Relaxed structures: amorphous Si65Ca35 oxynitride with 65% N

A learned potential made each cell by melting and quenching, and DFT then relaxed it at 0 K.

A cell of the glass, with its volume free (Ca15N36O19Si29), relaxed in r2SCAN+rVV10:
99
Lattice="10.9469 0 0 0 10.9469 0 0 0 10.9469" pbc="T T T"
O 2.595 0.494 0.185
O 5.889 2.972 0.203
N 8.698 8.837 0.405
N 5.059 5.994 0.579
Si 8.591 7.12 0.663
O 2.294 7.172 0.726
N 9.589 3.295 0.768
Si 3.993 7.318 0.755
N 9.087 0.347 0.855
N 10.173 6.334 1.029
Si 6.075 1.873 1.334
Ca 0.529 0.448 1.473
N 4.995 0.672 1.505
N 2.976 2.715 1.516
N 1.124 4.788 1.528
Si 3.353 1.047 1.645
Si 0.988 6.506 1.635
Si 8.992 1.877 1.711
Si 10.313 4.643 1.678
Si 8.905 9.845 1.794
Si 5.844 6.371 2.042
N 7.496 6.995 2.101
N 7.406 2.039 2.296
O 4.633 7.661 2.341
O 10.448 9.45 2.306
Si 2.22 3.871 2.477
N 2.516 10.911 2.636
N 10.051 1.618 3.019
N 7.765 9.654 2.991
N 1.037 7.212 3.117
Ca 5.152 9.941 3.052
O 3.235 5.018 3.209
N 9.898 4.396 3.323
N 5.875 5.269 3.376
Si 7.893 8.058 3.542
Si 0.01 8.45 3.565
Si 10.68 2.962 3.848
Ca 7.707 3.794 3.774
N 1.451 3.248 3.872
O 9.464 7.763 4.067
Si 2.093 10.461 4.208
Si 4.438 4.648 4.263
Ca 8.07 0.429 4.485
Ca 2.943 7.45 4.524
N 0.828 9.376 4.663
N 5.735 0.499 4.798
N 4.138 2.993 4.787
N 6.768 7.804 4.846
Si 6.323 6.131 4.937
Si 2.461 2.47 5.022
N 3.466 9.757 4.974
N 1.652 0.905 5.112
O 10.358 2.649 5.472
Si 5.315 1.927 5.621
N 7.635 5.245 5.551
N 4.779 5.689 5.581
Ca 9.995 5.901 5.608
Si 4.656 10.564 5.828
Si 0.496 1.608 6.218
N 6.725 2.701 6.191
O 7.964 9.937 6.248
Si 6.895 8.751 6.468
N 1.904 2.64 6.706
Si 6.96 4.266 6.727
O 5.414 9.449 6.747
N 4.291 1.064 6.786
O 2.942 7.638 6.799
Ca 1.513 9.532 6.833
O 0.903 5.891 7.029
N 10.567 0.7 7.306
Ca 8.164 0.937 7.715
Si 3.003 1.641 7.701
O 9.177 6.364 7.655
Ca 4.785 6.556 7.727
Si 1.991 6.812 7.797
N 6.839 7.734 7.831
N 6.76 4.956 8.215
Ca 1.488 4.127 8.349
Si 7.749 6.428 8.406
N 2.079 0.34 8.552
O 1.227 7.968 8.661
Si 0.3 0.484 8.823
O 2.894 5.839 8.782
N 3.249 2.589 9.127
O 8.864 2.452 9.283
Ca 10.452 6.637 9.381
O 7.904 10.47 9.371
O 10.636 4.449 9.55
N 10.741 10.174 9.814
Si 2.232 1.523 9.924
N 0.533 1.893 9.927
Ca 6.507 8.798 9.924
Si 10.162 3.009 10.074
N 8.021 6.515 10.136
Ca 7.522 4.112 10.232
Ca 2.154 9.263 10.22
Si 9.154 10.235 10.358
Ca 4 4.1 10.709
O 4.27 8.528 10.664

A cell of the glass, with its volume free (Ca16N36O20Si29), relaxed in r2SCAN+rVV10:
101
Lattice="10.8657 0 0 0 10.8657 0 0 0 10.8657" pbc="T T T"
Ca 2.07 0.516 0.035
Si 5.398 9.903 0.028
Ca 0.579 6.504 0.268
N 9.091 6.12 0.37
O 6.637 0.19 0.541
N 4.332 6.334 0.545
Si 5.875 6.935 0.498
O 6.125 8.562 0.583
N 4.044 10.366 0.885
N 9.8 2.781 1.023
Ca 10.201 9.505 0.959
O 5.689 2.397 1.409
N 1.379 4.218 1.368
O 1.226 8.22 1.636
Si 8.466 6.011 1.936
N 6.747 6.52 1.895
Ca 3.571 2.97 2.037
Si 6.424 1.097 2.059
Si 0.416 2.968 2.098
N 1.436 1.594 2.255
Si 8.834 3.033 2.424
N 7.783 4.396 2.388
Ca 3.412 6.634 2.622
O 8.672 9.81 2.59
Si 4.218 10.061 2.588
O 7.837 1.73 2.752
Si 6.399 5.289 3.097
O 4.564 8.492 3.089
Ca 6.798 8.722 3.066
Si 1.427 8.823 3.129
N 5.556 0.16 3.186
N 9.33 6.612 3.238
N 4.86 4.627 3.291
N 2.662 10.096 3.342
N 10.212 3.344 3.432
Si 1.483 0.509 3.574
N 0.258 9.998 3.579
Si 9.454 9.872 4.013
O 1.721 7.497 4.061
Ca 0.247 5.417 4.336
O 2.357 4.104 4.507
N 6.812 6.342 4.544
Si 4.001 4.524 4.742
Si 8.515 6.894 4.702
N 8.688 8.564 5.043
N 1.73 1.295 5.063
Ca 9.209 2.284 5.186
N 9.249 0.123 5.272
Ca 3.327 8.551 5.403
O 4.177 3.012 5.531
Si 2.439 2.697 5.594
N 4.093 6.006 5.563
Ca 5.755 0.999 5.841
O 9.167 5.924 5.875
Si 5.743 6.351 5.909
Si 8.635 9.798 6.342
N 4.425 10.062 6.707
Ca 0.672 0.177 6.927
N 7.49 2.472 6.885
N 7.136 10.158 7.002
N 6.25 5.232 7.113
N 2.074 3.088 7.168
N 5.828 7.634 7.157
O 1.889 8.261 7.199
O 10.301 2.315 7.29
N 0.213 4.963 7.286
Ca 2.212 6.07 7.352
Si 9.531 5.552 7.477
Si 5.773 9.34 7.455
Si 6.963 3.873 7.72
N 9.724 9.703 7.657
Si 0.621 3.435 7.901
Si 8.818 2.58 8.007
O 4.41 1.448 8.164
Si 3.938 10.762 8.179
N 8.588 4.32 8.253
Si 5.889 6.395 8.347
Ca 3.919 3.577 8.354
N 9.242 6.924 8.443
O 4.375 5.886 8.715
Si 9.977 8.485 8.739
N 2.382 10.447 8.739
Si 1.932 8.793 8.772
O 6.141 3.55 9.115
N 5.342 9.966 9.163
Ca 7.925 10.613 9.209
N 8.697 1.901 9.519
O 3.061 7.855 9.546
N 0.531 3.021 9.634
N 0.511 8.43 9.626
N 2.159 5.274 9.768
N 6.733 6.564 9.834
Si 8.416 6.977 9.947
Si 3.438 6.342 10.018
O 8.75 8.634 10.075
Ca 5.301 1.786 10.205
Si 10.147 1.975 10.41
O 3.124 2.791 10.585
Si 1.795 3.833 10.601
Ca 7.839 3.991 10.623
O 10.678 0.471 10.671

A cell of the glass, with its volume free (Ca15N36O19Si29), relaxed in r2SCAN+rVV10:
99
Lattice="10.9649 0 0 0 10.9649 0 0 0 10.9649" pbc="T T T"
N 9.9 3.446 0.029
Si 4.763 8.649 0.025
N 9.941 0.54 0.097
N 0.536 8.955 0.102
Si 0.214 7.32 0.559
Si 10.142 9.803 0.563
Ca 4.003 1.774 0.719
Ca 1.222 4.424 0.682
Ca 4.94 5.83 1.2
N 9.647 7.069 1.32
O 6.311 3.812 1.418
Ca 8.755 4.8 1.512
O 4.892 8.177 1.639
O 1.231 6.623 1.729
Ca 7.907 0.21 1.907
O 2.917 3.18 2.333
N 9.77 9.74 2.268
O 5.655 1.376 2.395
Si 6.541 2.76 2.654
Si 9.544 8.096 2.679
O 8.111 2.389 2.758
Si 4.054 8.738 2.939
N 3.868 10.396 2.911
Si 1.332 6.726 3.355
N 2.759 7.738 3.542
Si 5.283 0.143 3.575
Si 2.956 4.227 3.59
N 4.327 5.358 3.633
O 6.915 5.66 3.559
O 9.307 5.039 3.654
N 8.137 7.849 3.669
N 6.741 10.287 3.735
Ca 2.531 1.082 3.877
N 1.594 5.129 3.924
N 10.86 7.511 4.011
N 5.989 3.219 4.244
Si 8.337 6.206 4.211
N 5.114 8.097 4.246
Si 5.786 4.886 4.385
Si 6.754 8.728 4.355
Si 3.9 6.849 4.5
Ca 9.134 3.061 4.711
Ca 10.443 10.166 4.846
O 3.294 3.184 4.908
N 4.751 0.817 5.049
Si 4.808 2.447 5.294
N 1.537 0.015 5.51
Si 10.409 7.142 5.658
O 9.34 0.989 5.884
O 5.994 5.268 5.949
N 8.746 6.395 5.853
N 3.269 6.585 5.988
Ca 3.28 9.299 5.959
N 7.072 8.77 6.107
Ca 1.846 4.787 6.403
N 9.959 8.574 6.533
Ca 7.181 0.282 6.677
O 0.251 6.224 6.71
Si 8.425 7.89 6.73
N 5.121 2.888 6.899
O 9.728 3.307 6.895
Si 1.611 0.315 7.146
Si 9.805 1.721 7.332
Si 5.788 4.435 7.37
Si 3.862 6.734 7.543
Si 6.249 8.47 7.63
N 4.663 8.185 7.654
N 0.478 1.48 7.819
Ca 9.238 5.149 7.944
O 1.725 9.806 7.899
N 2.91 1.218 8.055
Si 4.451 1.933 8.202
O 7.158 4.285 8.194
N 4.542 5.261 8.182
O 5.566 0.771 8.339
N 7.741 7.464 8.284
O 2.453 6.695 8.406
Ca 0.447 8.024 8.407
N 8.698 1.165 8.487
O 2.197 3.762 8.55
N 6.752 9.701 8.73
Si 1.69 2.188 8.843
Si 3.675 4.29 9.342
N 4.562 2.864 9.627
Si 7.581 8.52 9.685
Si 5.941 10.858 9.712
Si 8.615 0.242 9.906
Ca 7.232 2.874 9.939
Si 2.449 6.602 10.09
Ca 2.359 10.062 10.072
N 0.729 6.376 10.22
N 8.836 9.465 10.327
N 1.425 1.962 10.53
N 7.117 0.688 10.645
N 3.335 7.935 10.559
O 6.313 7.938 10.623
N 3.238 5.168 10.69
N 4.657 10.328 10.655
Si 10.705 2.022 10.841

A cell of the glass, with its volume free (Ca16N36O20Si29), relaxed in r2SCAN+rVV10:
101
Lattice="10.8796 0 0 0 10.8796 0 0 0 10.8796" pbc="T T T"
O 4.539 5.244 0.145
Si 7.513 9.715 0.07
N 10.622 2.425 0.302
N 6.397 8.653 0.731
Ca 10.112 7.779 0.767
N 4.25 1.369 0.914
O 7.784 0.08 1.039
Ca 6.509 2.006 1.115
O 7.481 3.948 1.08
N 1.435 9.169 1.261
Si 3.568 5.368 1.398
N 2.471 6.607 1.46
N 2.712 3.84 1.742
O 9.314 5.653 1.705
N 1.638 1.228 1.761
Si 3.067 2.105 1.844
Si 10.863 1.88 1.949
Ca 4.391 9.712 1.856
Ca 0.544 5.043 1.971
Si 7.894 5.093 2.087
N 6.707 6.37 2.073
Si 1.084 10.546 2.144
Si 6.9 8.068 2.256
Si 1.801 7.88 2.388
O 8.575 8.283 2.511
N 10.32 0.266 2.556
N 4.428 5.205 3.025
N 0.294 7.308 3.027
N 10.627 2.921 3.307
O 3.058 8.4 3.333
Ca 7.923 10.63 3.35
Si 3.27 4.003 3.406
N 6.008 8.887 3.433
N 6.441 1.816 3.451
Si 5.952 5.727 3.462
N 3.567 2.313 3.576
N 7.405 4.645 3.777
Si 9.754 7.896 3.807
O 1.42 10.361 3.819
Si 10.702 10.633 4.245
Si 5.015 1.82 4.409
Si 7.041 3.053 4.435
O 2.224 4.615 4.469
N 9.748 9.358 4.658
Ca 3.327 6.664 4.77
Si 10.056 2.546 4.89
N 6.29 6.64 4.853
N 9.152 6.756 4.935
O 8.424 2.464 5.047
Si 7.795 5.864 5.146
Si 5.942 8.354 5.09
N 4.89 0.403 5.3
N 5.503 3.318 5.298
Ca 1.879 2.474 5.362
Ca 2.996 9.775 5.36
N 10.699 0.934 5.497
Ca 0.309 5.76 5.551
O 1.527 7.771 5.696
N 6.996 9.384 5.98
Si 6.289 0.008 6.144
N 10.711 3.546 6.095
N 4.559 8.246 6.112
O 7.694 5.037 6.508
Si 4.821 4.047 6.741
N 2.216 0.658 6.886
Ca 9.026 8.578 6.936
N 4.133 5.58 6.964
Si 0.556 0.417 7.082
O 3.458 3.013 7.117
Si 1.181 8.031 7.25
O 0.374 9.605 7.35
N 6.875 0.846 7.419
Si 4.171 7.233 7.435
Si 10.284 3.171 7.689
N 0.175 6.81 7.836
O 2.689 8.105 7.928
Si 3.092 1.584 7.955
N 5.906 3.611 8.029
Si 7.518 4.371 8.008
N 10.81 1.511 8.282
N 8.718 3.24 8.262
Si 6.068 1.915 8.457
N 4.542 1.13 8.748
Ca 5.629 9.662 8.677
N 0.481 3.947 8.861
O 4.933 7.522 8.855
O 7.643 5.52 9.13
Si 0.662 5.728 9.106
Ca 8.683 0.934 9.168
Ca 3.535 4.31 9.258
N 8.087 9.482 9.437
O 2.219 5.942 9.46
N 2.358 1.836 9.585
Si 0.686 2.368 9.73
O 6.807 1.827 9.875
Si 3.703 0.821 10.283
Ca 2.804 7.957 10.264
O 3.799 10.065 10.347
Ca 9.17 4.303 10.431
Ca 6.242 6.533 10.414
O 10.708 6.026 10.478

A cell of the glass, with its volume free (Ca15N36O19Si29), relaxed in r2SCAN+rVV10:
99
Lattice="10.6899 0 0 0 10.6899 0 0 0 10.6899" pbc="T T T"
Si 5.084 0.565 0.032
Ca 3.691 3.235 0.002
O 5.009 8.15 0.093
Si 1.907 0.736 0.224
Si 0.966 3.65 0.509
N 10.646 8.375 0.593
N 3.552 0.749 0.705
Ca 7.831 9.148 0.798
O 2.451 7.063 0.882
O 6.241 10.611 0.867
O 7.736 6.076 0.997
O 5.63 4.53 1.105
Si 7.267 4.484 1.249
O 10.319 3.198 1.447
Si 0.973 7.251 1.531
N 1.011 0.277 1.588
N 2.25 4.088 1.562
Ca 3.511 9.176 1.772
O 8.382 1.392 1.888
Si 0.166 9.585 1.972
Ca 4.084 5.747 2.138
N 0.3 5.966 2.408
Si 9.098 2.809 2.471
N 7.98 4.027 2.728
O 1.238 8.468 2.682
N 9.369 9.667 2.728
Si 1.466 4.81 2.885
Ca 8.799 6.332 2.965
Ca 2.675 1.394 3.162
N 5.332 9.097 3.231
Si 8.772 0.433 3.272
O 4.996 1.308 3.31
O 1.14 3.457 3.826
Si 5.678 10.649 3.822
N 9.59 1.901 3.86
O 2.552 5.55 3.87
N 5.385 6.306 3.992
Ca 6.631 2.711 4.23
N 7.396 0.201 4.304
Si 5.507 7.913 4.409
N 2.724 9.994 4.408
Ca 1.825 7.542 4.693
Si 0.208 2.452 4.774
O 4.891 3.827 5.102
O 9.137 5.993 5.164
N 7.059 8.209 5.255
N 1.213 1.312 5.392
Si 5.303 5.361 5.384
Si 1.432 10.336 5.549
N 4.23 8.115 5.71
Si 3.801 9.784 5.706
Si 7.063 9.916 5.747
N 5.374 10.55 5.659
Ca 2.578 4.159 5.783
N 0.34 9.049 5.794
Si 7.916 6.875 5.92
N 10.498 3.567 6.007
N 6.813 5.602 6.207
N 7.6 2.77 6.386
Si 10.076 5.198 6.39
N 0.631 6.296 6.658
N 4.271 5.71 6.864
Si 10.591 7.883 6.942
Si 9.214 2.855 6.991
N 2.616 10.228 6.974
Si 7.314 4.275 7.137
Si 4.462 7.394 7.223
N 8.831 7.521 7.218
Ca 5.34 1.567 7.419
N 7.711 9.996 7.363
N 8.965 4.577 7.661
N 9.811 1.528 7.815
N 3.479 3.074 7.763
Ca 1.541 1.709 7.907
Si 4.401 4.419 8.102
N 5.89 7.934 8.111
Si 7.632 8.368 8.152
Si 8.656 0.405 8.325
Si 2.137 9.28 8.327
N 6.151 3.986 8.408
N 3.437 8.129 8.482
N 0.623 8.334 8.46
O 7.489 1.465 8.98
O 4.936 10.388 9.244
Ca 2.015 6.294 9.32
Si 4.858 8.739 9.299
O 4.004 5.221 9.485
Si 6.839 2.856 9.606
N 9.305 10.21 9.647
O 7.876 7.808 9.653
N 1.588 10.233 9.663
Ca 9.199 5.733 9.823
Si 0.041 9.303 9.794
O 5.48 2.09 10.147
Ca 6.033 6.239 10.088
O 0.508 4.857 10.195
N 1.371 2.259 10.295
Ca 9.592 1.729 10.515
N 7.915 3.638 10.588

A cell of the glass, with its volume free (Ca16N36O20Si29), relaxed in r2SCAN+rVV10:
101
Lattice="10.7262 0 0 0 10.7262 0 0 0 10.7262" pbc="T T T"
Ca 8.636 2.854 0.15
O 9.599 0.712 0.231
N 10.66 7.328 0.249
O 10.12 4.406 0.415
N 7.633 8.609 0.775
Ca 0.124 9.621 0.774
N 1.809 5.363 1.034
Si 3.52 5.384 1.016
O 2.445 2.297 1.186
Ca 8.744 6.099 1.165
N 5.078 2.086 1.285
Ca 3.358 9.681 1.305
N 6.733 4.455 1.394
Si 0.845 6.761 1.58
O 4.127 6.727 1.76
O 7.61 1.894 1.894
Si 3.715 2.674 2.147
Si 6.413 2.949 2.139
N 1.857 7.998 2.148
O 3.841 4.282 2.223
O 1.062 0.105 2.485
Si 7.98 8.607 2.464
O 9.596 9.047 2.631
Ca 9.194 0.666 2.676
O 10.626 6.225 2.85
O 7.716 7.05 3.004
Si 3.262 7.467 3.002
Ca 5.648 5.769 3.18
Ca 5.62 0.452 3.323
Si 1.365 1.372 3.452
N 3.049 1.942 3.504
N 0.065 2.446 3.516
N 4.021 8.908 3.476
N 7.303 9.717 3.571
N 5.785 2.924 3.731
Ca 1.326 4.67 3.867
Ca 0.796 9.069 3.928
N 3.251 6.214 4.118
O 8.205 2.761 4.61
Ca 8.935 6.285 4.672
Si 9.816 2.735 4.868
N 1.661 0.694 5.025
Si 6.755 3.366 5.021
O 6.718 5.098 5.035
Si 3.304 1.304 5.115
Si 4.178 9.117 5.181
Si 7.147 9.497 5.233
N 4.379 0.06 5.307
O 10.074 4.301 5.284
Si 3.059 6.353 5.772
N 5.706 8.534 5.805
N 9.919 1.319 5.976
N 2.802 8.181 6.009
N 7.229 0.245 6.06
N 8.139 8.31 6.139
O 1.744 5.48 6.203
O 3.638 2.375 6.261
O 0.064 8.382 6.255
Si 0.867 1.091 6.443
Si 5.926 5.208 6.583
N 6.402 3.468 6.78
N 4.333 5.713 6.762
Si 8.561 0.717 6.915
Si 1.519 8.772 6.982
Si 6.646 7.976 7.117
Ca 5.28 0.988 7.209
Si 9.409 8.508 7.221
O 1.096 2.443 7.333
Ca 10.701 4.525 7.386
N 6.926 6.309 7.391
N 1.339 10.476 7.419
Ca 2.998 3.857 7.739
O 9.291 10.073 7.816
Si 7.434 3.199 8.224
N 8.245 1.704 8.266
N 9.481 7.199 8.382
N 3.831 9.784 8.354
N 8.585 4.42 8.522
Si 8.086 6.02 8.633
N 1.465 8.341 8.703
N 6.542 8.702 8.702
Si 2.268 10.061 8.827
Ca 3.662 7.042 8.921
Ca 10.573 1.257 9.042
N 1.103 5.578 9.112
Si 0.337 7.094 9.353
Si 5.143 9.656 9.364
O 3.744 2.268 9.581
N 6.346 3.259 9.659
N 5.757 0.47 9.753
O 1.251 3.049 9.899
Ca 7.935 10.437 9.864
N 7.054 6.231 10.075
N 1.873 0.28 10.179
Si 5.283 1.975 10.256
N 4.388 5.153 10.334
Si 2.342 1.896 10.369
Si 6.516 7.905 10.427
Si 0.852 4.618 10.498
Si 6.057 4.809 10.556
N 4.89 8.486 10.604
